Relaxed structures: P6322 Ni3N(0001) on Fm-3m TaN(100)

5 cells of Ni3N(0001) on 9 of TaN(100), with [11-20] along [001]; the film is strained by −0.2% and −4.0% in the plane and +2.8% along its normal. The learned potential PET-MAD placed the film on the substrate, for up to three pairs of terminations. DFT then relaxed up to 6 Å on each side of the interface, with the rest of the substrate held and the rest of the film rigid, and the same atoms of each slab alone.

The interface (84 N, 90 Ni and 54 Ta atoms), relaxed in r2SCAN+rVV10:
228
Lattice="3.1032 3.1032 0 -15.5158 12.4126 0 0 0 38.4" pbc="T T F"
N -3.381 3.003 6.803
N -0.277 3.003 6.803
N 2.826 3.003 6.803
N -6.484 6.106 6.803
N -3.381 6.106 6.803
N -9.587 9.209 6.803
N -6.484 9.209 6.803
N -12.69 12.312 6.803
N -9.587 12.312 6.803
Ta 1.272 1.448 7.164
Ta -4.934 4.551 7.164
Ta -1.831 4.551 7.164
Ta 1.272 4.551 7.164
Ta -8.037 7.654 7.164
Ta -4.934 7.654 7.164
Ta -11.14 10.757 7.164
Ta -8.037 10.757 7.164
Ta -11.14 13.86 7.164
Ta -3.341 3.025 9.089
Ta -0.238 3.025 9.089
Ta 2.865 3.025 9.089
Ta -6.444 6.128 9.089
Ta -3.341 6.128 9.089
Ta -9.547 9.231 9.089
Ta -6.444 9.231 9.089
Ta -12.65 12.334 9.089
Ta -9.547 12.334 9.089
N -1.789 1.476 9.341
N 1.314 1.476 9.341
N -4.892 4.58 9.341
N -1.789 4.58 9.341
N -7.995 7.683 9.341
N -4.892 7.683 9.341
N -11.098 10.786 9.341
N -7.995 10.786 9.341
N -11.098 13.889 9.341
N -3.404 3.011 11.344
N -0.301 3.011 11.344
N 2.802 3.011 11.344
N -6.507 6.114 11.344
N -3.404 6.114 11.344
N -9.61 9.217 11.344
N -6.507 9.217 11.344
N -12.713 12.32 11.344
N -9.61 12.32 11.344
Ta 1.259 1.462 11.555
Ta -4.947 4.565 11.555
Ta -1.844 4.565 11.555
Ta 1.259 4.565 11.555
Ta -8.05 7.668 11.555
Ta -4.947 7.668 11.555
Ta -11.154 10.771 11.555
Ta -8.05 10.771 11.555
Ta -11.154 13.874 11.555
N -1.709 1.549 13.618
N 0.986 1.457 13.631
Ta -3.536 2.867 13.64
Ta 2.743 2.893 13.642
Ta -0.283 3.182 13.629
N -2.105 4.288 13.642
N -4.853 4.703 13.636
Ta -3.199 6.119 13.601
N -4.918 7.415 13.637
Ta -6.267 9.168 13.591
Ta -9.669 9.376 13.594
Ta -12.747 12.562 13.579
N -10.973 13.909 13.629
Ta -6.601 6.071 13.658
N -8.043 7.852 13.651
N -7.843 10.659 13.652
N -11.33 10.948 13.653
Ta -9.511 12.235 13.69
Ta 1.328 1.522 15.743
Ta 1.14 4.53 15.735
Ta -1.802 4.617 15.739
Ta -4.836 7.75 15.747
Ta -11.247 13.975 15.744
Ta -4.959 4.499 15.763
N -3.405 6.076 15.84
Ta -7.98 7.54 15.771
N -9.515 9.16 15.825
Ta -11.079 10.717 15.773
Ta -8.128 10.871 15.759
N -0.363 2.952 15.913
N -3.361 3.058 15.94
N 2.8 3.133 15.878
N -6.349 6.159 15.933
N -6.5 9.221 15.884
N -12.671 12.339 15.866
N -9.671 12.415 15.972
N 1.321 1.516 17.844
N 1.189 4.518 17.835
N -1.87 4.55 17.839
N -4.713 7.63 17.807
N -8.07 10.754 17.849
N -11.236 14.113 17.805
N -4.897 4.618 17.853
N -8.023 7.621 17.892
N -11.173 10.788 17.898
Ta -9.583 9.235 18.12
Ta -0.349 3.013 18.326
Ta -12.685 12.438 18.308
Ta -3.389 2.974 18.413
Ta -6.37 6.126 18.36
Ta 2.758 3.107 18.515
Ta -3.282 6.108 18.515
Ta -6.397 9.118 18.499
Ta -9.711 12.431 18.517
N -6.05 7.61 19.819
N -11.272 12.745 19.799
N -0.253 1.765 19.859
N -1.632 6.199 19.89
N -10.082 8.779 19.912
Ni -4.745 8.769 20.593
Ni -13.328 11.057 20.581
Ni -1.733 2.485 20.676
Ni 0.945 2.96 20.689
Ni -3.506 4.326 20.685
Ni -5.158 6.246 20.7
Ni -12.731 13.565 20.703
Ni -0.936 4.763 20.784
Ni 0.399 0.409 20.88
Ni -2.921 7.089 20.898
Ni -9.005 9.868 20.86
Ni -6.57 10.415 20.881
Ni -8.474 12.282 20.851
Ni -7.313 8.107 20.977
Ni -10.887 11.507 21.023
N 0.537 4.396 21.875
N -3.815 5.734 21.899
N -13.68 12.408 21.907
N -8.212 6.902 21.997
N -9.403 11.213 22.058
Ni -2.976 2.766 22.933
Ni 1.975 3.959 22.936
Ni -2.352 5.222 22.908
Ni -6.688 6.406 22.924
Ni 1.38 1.494 22.965
Ni -0.514 3.352 22.958
Ni -4.82 4.651 23.034
Ni -4.245 7.134 23.01
Ni -12.303 12.028 23.023
Ni -9.801 12.715 23.043
Ni -11.693 14.523 22.996
Ni -8.587 8.344 23.077
Ni -6.116 8.95 23.064
Ni -10.482 10.178 23.101
Ni -7.961 10.758 23.07
N -0.087 1.904 24.047
N -1.32 6.246 24.049
N -5.699 7.47 24.095
N -11.271 13.095 24.105
N -10.036 8.723 24.152
Ni -1.543 2.345 25.135
Ni -0.931 4.789 25.135
Ni -2.78 6.674 25.136
Ni 0.299 0.454 25.154
Ni 0.956 2.95 25.157
Ni -3.375 4.182 25.167
Ni -5.298 6.021 25.174
Ni -7.132 7.923 25.172
Ni -4.622 8.521 25.179
Ni -11.492 9.198 25.195
Ni -8.969 9.758 25.228
Ni -6.541 10.36 25.204
Ni -13.314 11.019 25.193
Ni -10.883 11.633 25.189
Ni -12.734 13.542 25.159
N 0.512 4.398 26.252
N -3.832 5.639 26.252
N -8.177 6.88 26.252
N -9.418 11.225 26.252
N -13.762 12.466 26.252
Ni 1.364 1.516 27.327
Ni -2.98 2.757 27.327
Ni -0.547 3.364 27.345
Ni 1.97 3.947 27.312
Ni -4.891 4.605 27.345
Ni -2.374 5.189 27.312
Ni -6.718 6.43 27.312
Ni -4.222 7.102 27.327
Ni -8.566 8.343 27.327
Ni -6.133 8.949 27.345
Ni -10.477 10.191 27.345
Ni -7.96 10.774 27.312
Ni -12.304 12.016 27.312
Ni -9.807 12.688 27.327
Ni -11.719 14.535 27.345
N -0.098 1.905 28.41
N -1.339 6.25 28.41
N -5.684 7.491 28.41
N -10.028 8.732 28.41
N -11.269 13.077 28.41
Ni 0.301 0.441 29.471
Ni -1.563 2.342 29.453
Ni 0.951 2.95 29.491
Ni -3.394 4.192 29.491
Ni -0.941 4.785 29.471
Ni -5.285 6.026 29.471
Ni -2.805 6.687 29.453
Ni -7.149 7.928 29.453
Ni -4.635 8.536 29.491
Ni -8.979 9.777 29.491
Ni -6.526 10.371 29.471
Ni -13.324 11.019 29.491
Ni -10.871 11.612 29.471
Ni -8.39 12.272 29.453
Ni -12.735 13.514 29.453
N 0.52 4.411 30.669
N -3.824 5.653 30.669
N -8.169 6.894 30.669
N -9.41 11.238 30.669
N -13.754 12.48 30.669
Ni 1.323 1.572 31.547
Ni -3.021 2.813 31.547
Ni 2.028 3.958 31.542
Ni -2.317 5.199 31.542
Ni -6.661 6.44 31.542
Ni -4.262 7.157 31.547
Ni -8.607 8.399 31.547
Ni -7.902 10.784 31.542
Ni -12.247 12.026 31.542
Ni -9.848 12.743 31.547
Ni -0.581 3.329 31.571
Ni -4.925 4.571 31.571
Ni -6.166 8.915 31.571
Ni -10.511 10.156 31.571
Ni -11.752 14.501 31.571

The slab of Fm-3m TaN(100) alone (54 N and 54 Ta atoms), relaxed in r2SCAN+rVV10:
108
Lattice="3.1032 3.1032 0 -15.5158 12.4126 0 0 0 25.6" pbc="T T F"
N -3.381 3.003 7.036
N -0.277 3.003 7.036
N 2.826 3.003 7.036
N -6.484 6.106 7.036
N -3.381 6.106 7.036
N -9.587 9.209 7.036
N -6.484 9.209 7.036
N -12.69 12.312 7.036
N -9.587 12.312 7.036
Ta 1.272 1.448 7.397
Ta -4.934 4.551 7.397
Ta -1.831 4.551 7.397
Ta 1.272 4.551 7.397
Ta -8.037 7.654 7.397
Ta -4.934 7.654 7.397
Ta -11.14 10.757 7.397
Ta -8.037 10.757 7.397
Ta -11.14 13.86 7.397
Ta -3.341 3.025 9.323
Ta -0.238 3.025 9.323
Ta 2.865 3.025 9.323
Ta -6.444 6.128 9.323
Ta -3.341 6.128 9.323
Ta -9.547 9.231 9.323
Ta -6.444 9.231 9.323
Ta -12.65 12.334 9.323
Ta -9.547 12.334 9.323
N -1.789 1.476 9.574
N 1.314 1.476 9.574
N -4.892 4.58 9.574
N -1.789 4.58 9.574
N -7.995 7.683 9.574
N -4.892 7.683 9.574
N -11.098 10.786 9.574
N -7.995 10.786 9.574
N -11.098 13.889 9.574
N -3.404 3.011 11.578
N -0.301 3.011 11.578
N 2.802 3.011 11.578
N -6.507 6.114 11.578
N -3.404 6.114 11.578
N -9.61 9.217 11.578
N -6.507 9.217 11.578
N -12.713 12.32 11.578
N -9.61 12.32 11.578
Ta 1.259 1.462 11.789
Ta -4.947 4.565 11.789
Ta -1.844 4.565 11.789
Ta 1.259 4.565 11.789
Ta -8.05 7.668 11.789
Ta -4.947 7.668 11.789
Ta -11.154 10.771 11.789
Ta -8.05 10.771 11.789
Ta -11.154 13.874 11.789
Ta -0.054 3.241 13.747
Ta -0.049 0.134 13.759
Ta -3.144 3.243 13.756
Ta -6.259 6.35 13.758
Ta -3.143 6.297 13.75
Ta -6.263 9.373 13.767
Ta -9.386 9.474 13.76
Ta -9.373 12.511 13.769
Ta -12.485 12.585 13.755
N 1.478 1.698 14.041
N -4.729 4.767 14.043
N -1.593 4.78 14.045
N -7.862 7.867 14.02
N -4.684 7.86 14.033
N -10.964 10.996 14.024
N -7.796 10.97 14.025
N -10.908 14.095 14.042
N -1.611 1.676 14.054
N 3.004 3.141 16.047
N -0.132 3.188 16.006
N -3.199 6.212 16.006
N -6.343 6.348 16.045
N -6.293 9.265 16.018
N -9.447 9.488 16.036
N -9.396 12.395 16.036
N -12.549 12.577 16.019
N -3.222 3.193 16.052
Ta 1.385 1.659 16.249
Ta -7.973 7.845 16.233
Ta -4.673 7.792 16.233
Ta -7.755 10.904 16.224
Ta -11.075 10.97 16.23
Ta -10.898 14.029 16.248
Ta -1.66 1.617 16.264
Ta -4.822 4.736 16.257
Ta -1.641 4.721 16.254
Ta -6.272 9.478 18.145
Ta -0.04 0.19 18.176
Ta -3.126 3.245 18.182
Ta -0.023 3.271 18.167
Ta -6.233 6.303 18.169
Ta -3.133 6.347 18.159
Ta -9.343 9.427 18.157
Ta -12.447 12.575 18.16
Ta -9.387 12.617 18.157
N 1.523 1.713 18.549
N -7.789 7.879 18.534
N -4.73 7.892 18.518
N -10.892 11.003 18.517
N -7.847 11.02 18.517
N -1.588 1.711 18.604
N -4.686 4.782 18.585
N -1.591 4.799 18.56
N -10.926 14.138 18.582

The strained slab of P6322 Ni3N(0001) alone (30 N and 90 Ni atoms), relaxed in r2SCAN+rVV10:
120
Lattice="3.1032 3.1032 0 -15.5158 12.4126 0 0 0 25.6" pbc="T T F"
N -0.136 1.858 7.02
N -1.377 6.203 7.02
N -5.722 7.444 7.02
N -10.066 8.685 7.02
N -11.307 13.03 7.02
Ni 0.269 0.44 7.931
Ni -1.55 2.33 7.913
Ni 0.918 2.904 7.926
Ni -3.426 4.145 7.926
Ni -0.973 4.784 7.931
Ni -5.317 6.025 7.931
Ni -2.792 6.674 7.913
Ni -7.136 7.915 7.913
Ni -4.667 8.49 7.926
Ni -9.012 9.731 7.926
Ni -6.559 10.37 7.931
Ni -13.356 10.972 7.926
Ni -10.903 11.611 7.931
Ni -8.377 12.26 7.913
Ni -12.722 13.501 7.913
N 0.495 4.372 8.993
N -3.849 5.614 8.993
N -8.193 6.855 8.993
N -9.435 11.199 8.993
N -13.779 12.44 8.993
Ni 1.351 1.487 10.086
Ni -2.993 2.729 10.086
Ni -0.571 3.344 10.101
Ni 1.942 3.919 10.078
Ni -4.915 4.585 10.101
Ni -2.403 5.16 10.078
Ni -6.747 6.402 10.078
Ni -4.234 7.073 10.086
Ni -8.579 8.314 10.086
Ni -6.156 8.93 10.101
Ni -10.501 10.171 10.101
Ni -7.989 10.746 10.078
Ni -12.333 11.987 10.078
Ni -9.82 12.659 10.086
Ni -11.742 14.516 10.101
N -0.116 1.883 11.158
N -1.357 6.227 11.158
N -5.701 7.468 11.158
N -10.046 8.71 11.158
N -11.287 13.054 11.158
Ni 0.275 0.425 12.241
Ni -1.57 2.331 12.23
Ni -0.966 4.769 12.241
Ni -5.311 6.011 12.241
Ni -2.811 6.675 12.231
Ni -7.155 7.917 12.23
Ni -6.552 10.355 12.241
Ni -10.896 11.596 12.241
Ni -8.396 12.261 12.23
Ni -12.741 13.502 12.231
Ni 0.939 2.92 12.253
Ni -3.405 4.162 12.253
Ni -4.647 8.506 12.253
Ni -8.991 9.747 12.253
Ni -13.335 10.989 12.253
N 0.493 4.376 13.322
N -3.851 5.618 13.322
N -8.196 6.859 13.322
N -9.437 11.203 13.322
N -13.781 12.444 13.322
Ni 1.345 1.495 14.396
Ni -3 2.736 14.396
Ni -0.566 3.342 14.415
Ni 1.951 3.926 14.381
Ni -4.911 4.584 14.415
Ni -2.393 5.167 14.381
Ni -6.738 6.409 14.381
Ni -4.241 7.08 14.396
Ni -8.585 8.322 14.396
Ni -6.152 8.928 14.415
Ni -10.496 10.169 14.415
Ni -7.979 10.753 14.381
Ni -12.323 11.994 14.381
Ni -9.827 12.666 14.396
Ni -11.738 14.514 14.415
N -0.117 1.884 15.479
N -1.359 6.228 15.479
N -5.703 7.47 15.479
N -10.047 8.711 15.479
N -11.289 13.055 15.479
Ni 0.281 0.419 16.54
Ni -1.583 2.321 16.522
Ni -0.96 4.764 16.54
Ni -5.304 6.005 16.54
Ni -2.824 6.665 16.522
Ni -7.168 7.907 16.522
Ni -6.546 10.349 16.54
Ni -10.89 11.591 16.54
Ni -8.41 12.251 16.522
Ni -12.754 13.492 16.522
Ni 0.931 2.929 16.561
Ni -3.413 4.17 16.561
Ni -4.654 8.515 16.561
Ni -8.999 9.756 16.561
Ni -13.343 10.997 16.561
N 0.501 4.39 17.738
N -3.844 5.631 17.738
N -8.188 6.872 17.738
N -9.429 11.217 17.738
N -13.774 12.458 17.738
Ni 1.304 1.55 18.617
Ni -3.04 2.791 18.617
Ni -0.6 3.308 18.64
Ni 2.008 3.936 18.612
Ni -4.944 4.549 18.64
Ni -2.336 5.177 18.612
Ni -6.68 6.419 18.612
Ni -4.282 7.136 18.617
Ni -8.626 8.377 18.617
Ni -6.185 8.894 18.64
Ni -10.53 10.135 18.64
Ni -7.922 10.763 18.612
Ni -12.266 12.004 18.612
Ni -9.867 12.722 18.617
Ni -11.771 14.479 18.64

The interface (84 N, 90 Ni and 54 Ta atoms), relaxed in r2SCAN+rVV10:
228
Lattice="3.1032 3.1032 0 -15.5158 12.4126 0 0 0 40.32" pbc="T T F"
N -3.381 3.003 7.387
N -0.277 3.003 7.387
N 2.826 3.003 7.387
N -6.484 6.106 7.387
N -3.381 6.106 7.387
N -9.587 9.209 7.387
N -6.484 9.209 7.387
N -12.69 12.312 7.387
N -9.587 12.312 7.387
Ta 1.272 1.448 7.748
Ta -4.934 4.551 7.748
Ta -1.831 4.551 7.748
Ta 1.272 4.551 7.748
Ta -8.037 7.654 7.748
Ta -4.934 7.654 7.748
Ta -11.14 10.757 7.748
Ta -8.037 10.757 7.748
Ta -11.14 13.86 7.748
Ta -3.341 3.025 9.674
Ta -0.238 3.025 9.674
Ta 2.865 3.025 9.674
Ta -6.444 6.128 9.674
Ta -3.341 6.128 9.674
Ta -9.547 9.231 9.674
Ta -6.444 9.231 9.674
Ta -12.65 12.334 9.674
Ta -9.547 12.334 9.674
N -1.789 1.476 9.925
N 1.314 1.476 9.925
N -4.892 4.58 9.925
N -1.789 4.58 9.925
N -7.995 7.683 9.925
N -4.892 7.683 9.925
N -11.098 10.786 9.925
N -7.995 10.786 9.925
N -11.098 13.889 9.925
N -3.404 3.011 11.928
N -0.301 3.011 11.928
N 2.802 3.011 11.928
N -6.507 6.114 11.928
N -3.404 6.114 11.928
N -9.61 9.217 11.928
N -6.507 9.217 11.928
N -12.713 12.32 11.928
N -9.61 12.32 11.928
Ta 1.259 1.462 12.14
Ta -4.947 4.565 12.14
Ta -1.844 4.565 12.14
Ta 1.259 4.565 12.14
Ta -8.05 7.668 12.14
Ta -4.947 7.668 12.14
Ta -11.154 10.771 12.14
Ta -8.05 10.771 12.14
Ta -11.154 13.874 12.14
N 1.323 1.603 14.229
Ta -3.157 2.993 14.169
N 1.35 4.345 14.217
N -4.721 4.564 14.211
N -1.844 4.79 14.211
Ta -3.413 6.351 14.157
N -7.903 7.733 14.229
N -5.165 7.749 14.221
Ta -9.742 9.1 14.248
Ta -6.525 9.442 14.169
N -8.341 10.59 14.236
N -10.995 10.926 14.22
Ta -12.817 12.187 14.244
Ta -9.49 12.413 14.207
N -11.309 13.577 14.241
Ta -12.475 15.385 14.168
Ta -0.397 3.024 14.253
Ta -6.489 6.008 14.273
Ta -1.836 1.536 16.33
Ta -1.746 4.486 16.313
Ta -5.016 4.659 16.316
Ta -4.868 7.667 16.337
Ta 1.301 1.354 16.358
N 2.801 2.999 16.439
N -3.392 3.072 16.433
N -3.328 6.118 16.432
Ta -8.145 7.698 16.36
N -6.507 9.203 16.44
Ta -11.225 10.707 16.361
Ta -7.988 10.831 16.354
Ta -11.078 13.934 16.356
N -0.195 2.982 16.515
N -6.525 6.206 16.532
N -9.572 9.301 16.523
N -9.655 12.261 16.516
N -12.613 12.357 16.53
N -1.833 1.472 18.416
N -4.885 4.605 18.39
N -1.8 4.623 18.381
N -4.93 7.675 18.425
N -8.01 10.791 18.441
N -11.126 13.914 18.448
N 1.305 1.447 18.461
N -8.059 7.716 18.462
N -11.173 10.751 18.473
Ta -0.303 2.999 18.997
Ta 2.83 3.045 19
Ta -3.341 3.098 18.962
Ta -6.508 6.105 18.991
Ta -3.301 6.165 18.961
Ta -6.456 9.244 19.013
Ta -9.585 9.275 19.033
Ta -12.642 12.342 19.039
Ta -9.621 12.291 18.958
Ni -0.067 1.422 21.13
Ni -1.888 3.285 21.102
Ni 0.637 3.855 21.114
Ni -3.733 5.093 21.113
Ni -1.292 5.726 21.112
Ni -5.635 7.009 21.128
Ni -3.108 7.628 21.11
Ni -4.933 9.423 21.14
Ni -11.787 10.122 21.082
Ni -9.966 8.179 21.172
Ni -7.475 8.908 21.182
Ni -9.276 10.66 21.159
Ni -13.697 11.926 21.185
Ni -11.237 12.608 21.174
Ni -13.002 14.451 21.19
N 0.179 5.302 22.206
N -4.174 6.556 22.203
N -8.5 7.775 22.222
N -9.73 12.148 22.164
N -14.128 13.405 22.212
Ni -1.475 1.781 23.304
Ni 1.023 2.454 23.304
Ni -3.321 3.659 23.304
Ni -0.88 4.272 23.313
Ni -5.215 5.494 23.302
Ni -2.715 6.11 23.288
Ni -7.037 7.334 23.293
Ni -4.559 7.998 23.325
Ni -8.899 9.247 23.318
Ni -6.439 9.851 23.348
Ni -10.793 11.111 23.318
Ni -8.293 11.706 23.28
Ni -15.14 12.356 23.345
Ni -12.641 12.935 23.298
Ni -10.151 13.593 23.292
N -0.431 2.822 24.387
N -4.772 4.052 24.377
N -6.018 8.388 24.395
N -10.359 9.653 24.374
N -11.606 13.99 24.381
Ni -11.82 10.094 25.443
Ni -0.041 1.364 25.471
Ni -1.885 3.268 25.459
Ni 0.632 3.852 25.481
Ni -3.713 5.092 25.473
Ni -1.284 5.702 25.468
Ni -5.627 6.93 25.471
Ni -3.123 7.605 25.454
Ni -9.973 8.19 25.466
Ni -7.469 8.85 25.458
Ni -4.954 9.432 25.482
Ni -9.3 10.683 25.478
Ni -13.638 11.922 25.472
Ni -11.209 12.534 25.468
Ni -13.056 14.438 25.455
N 0.179 5.307 26.541
N -4.165 6.548 26.541
N -8.509 7.789 26.541
N -9.751 12.133 26.541
N -14.095 13.375 26.541
Ni -1.468 1.762 27.615
Ni 1.033 2.424 27.627
Ni -3.311 3.665 27.627
Ni -0.877 4.27 27.644
Ni -5.222 5.511 27.644
Ni -2.71 6.107 27.615
Ni -7.054 7.348 27.615
Ni -4.552 8.01 27.627
Ni -8.897 9.251 27.627
Ni -6.463 9.855 27.644
Ni -10.807 11.097 27.644
Ni -8.295 11.692 27.615
Ni -15.152 12.338 27.644
Ni -12.64 12.934 27.615
Ni -10.138 13.595 27.627
N -0.428 2.816 28.709
N -4.772 4.057 28.709
N -6.013 8.402 28.709
N -10.358 9.643 28.709
N -11.599 13.987 28.709
Ni -0.031 1.347 29.78
Ni -1.894 3.259 29.763
Ni 0.631 3.861 29.798
Ni -3.713 5.103 29.798
Ni -1.273 5.691 29.78
Ni -5.617 6.933 29.78
Ni -3.135 7.603 29.763
Ni -9.962 8.174 29.78
Ni -7.48 8.844 29.763
Ni -4.954 9.447 29.798
Ni -11.824 10.086 29.763
Ni -9.299 10.688 29.798
Ni -13.643 11.93 29.798
Ni -11.203 12.518 29.78
Ni -13.065 14.43 29.763
N 0.182 5.307 30.893
N -4.162 6.548 30.893
N -8.507 7.79 30.893
N -9.748 12.134 30.893
N -14.092 13.376 30.893
Ni -1.436 1.791 31.954
Ni 1.008 2.439 31.958
Ni -3.337 3.681 31.958
Ni -0.878 4.249 31.983
Ni -5.223 5.49 31.983
Ni -2.677 6.135 31.954
Ni -7.022 7.376 31.954
Ni -4.578 8.025 31.958
Ni -8.922 9.266 31.958
Ni -6.464 9.835 31.983
Ni -10.809 11.076 31.983
Ni -8.263 11.721 31.954
Ni -15.153 12.317 31.983
Ni -12.607 12.962 31.954
Ni -10.164 13.611 31.958
N -0.402 2.84 32.907
N -4.747 4.081 32.907
N -5.988 8.425 32.907
N -10.332 9.666 32.907
N -11.574 14.011 32.907

The strained slab of P6322 Ni3N(0001) alone (30 N and 90 Ni atoms), relaxed in r2SCAN+rVV10:
120
Lattice="3.1032 3.1032 0 -15.5158 12.4126 0 0 0 25.6" pbc="T T F"
Ni -0.143 1.332 6.978
Ni -1.897 3.233 6.964
Ni 0.573 3.731 6.977
Ni -3.772 4.972 6.977
Ni -1.384 5.676 6.978
Ni -5.728 6.918 6.978
Ni -3.138 7.578 6.964
Ni -10.073 8.159 6.978
Ni -7.482 8.819 6.964
Ni -5.013 9.316 6.977
Ni -11.827 10.06 6.964
Ni -9.357 10.558 6.977
Ni -13.702 11.799 6.977
Ni -11.314 12.503 6.978
Ni -13.068 14.405 6.964
N 0.117 5.231 7.829
N -4.227 6.472 7.829
N -8.572 7.714 7.829
N -9.813 12.058 7.829
N -14.157 13.299 7.829
Ni -1.528 1.697 9.041
Ni -2.769 6.041 9.041
Ni -7.113 7.283 9.041
Ni -8.354 11.627 9.041
Ni -12.699 12.868 9.041
Ni 0.99 2.35 9.056
Ni -3.354 3.591 9.056
Ni -0.913 4.223 9.07
Ni -5.258 5.464 9.07
Ni -4.595 7.935 9.056
Ni -8.94 9.177 9.056
Ni -6.499 9.809 9.07
Ni -10.843 11.05 9.071
Ni -15.188 12.291 9.07
Ni -10.181 13.521 9.056
N -0.477 2.752 10.106
N -4.822 3.993 10.106
N -6.063 8.337 10.106
N -10.407 9.579 10.106
N -11.649 13.923 10.106
Ni -0.084 1.294 11.204
Ni -1.936 3.197 11.184
Ni 0.578 3.793 11.213
Ni -3.766 5.034 11.213
Ni -1.325 5.639 11.204
Ni -5.67 6.88 11.204
Ni -3.177 7.542 11.184
Ni -10.014 8.121 11.204
Ni -7.522 8.783 11.184
Ni -5.008 9.378 11.213
Ni -11.866 10.024 11.185
Ni -9.352 10.62 11.213
Ni -13.696 11.861 11.213
Ni -11.255 12.466 11.204
Ni -13.107 14.369 11.184
N 0.132 5.245 12.276
N -4.213 6.486 12.276
N -8.557 7.727 12.276
N -9.798 12.072 12.276
N -14.143 13.313 12.276
Ni -1.516 1.7 13.349
Ni -2.757 6.045 13.349
Ni -7.101 7.286 13.349
Ni -8.343 11.63 13.349
Ni -12.687 12.871 13.349
Ni 0.986 2.362 13.362
Ni -3.359 3.603 13.362
Ni -0.925 4.208 13.379
Ni -5.269 5.449 13.379
Ni -4.6 7.948 13.362
Ni -8.944 9.189 13.362
Ni -6.51 9.793 13.379
Ni -10.855 11.035 13.379
Ni -15.199 12.276 13.379
Ni -10.186 13.533 13.362
N -0.475 2.754 14.444
N -4.819 3.995 14.444
N -6.061 8.34 14.444
N -10.405 9.581 14.444
N -11.646 13.925 14.444
Ni -0.079 1.285 15.515
Ni -1.942 3.197 15.497
Ni 0.584 3.799 15.533
Ni -3.76 5.041 15.533
Ni -1.32 5.629 15.515
Ni -5.665 6.87 15.515
Ni -3.183 7.541 15.497
Ni -10.009 8.112 15.515
Ni -7.527 8.782 15.497
Ni -5.002 9.385 15.533
Ni -11.872 10.024 15.497
Ni -9.346 10.626 15.533
Ni -13.691 11.867 15.533
Ni -11.25 12.456 15.515
Ni -13.113 14.368 15.497
N 0.135 5.245 16.627
N -4.21 6.487 16.627
N -8.554 7.728 16.627
N -9.795 12.072 16.627
N -14.14 13.313 16.627
Ni -1.484 1.729 17.689
Ni 0.96 2.377 17.692
Ni -3.384 3.619 17.692
Ni -0.926 4.187 17.717
Ni -5.27 5.428 17.717
Ni -2.725 6.073 17.689
Ni -7.069 7.314 17.689
Ni -4.625 7.963 17.692
Ni -8.97 9.204 17.692
Ni -6.512 9.773 17.717
Ni -10.856 11.014 17.717
Ni -8.31 11.659 17.689
Ni -15.2 12.255 17.717
Ni -12.655 12.9 17.689
Ni -10.211 13.549 17.692
N -0.45 2.778 18.641
N -4.794 4.019 18.641
N -6.035 8.363 18.641
N -10.38 9.604 18.641
N -11.621 13.949 18.641
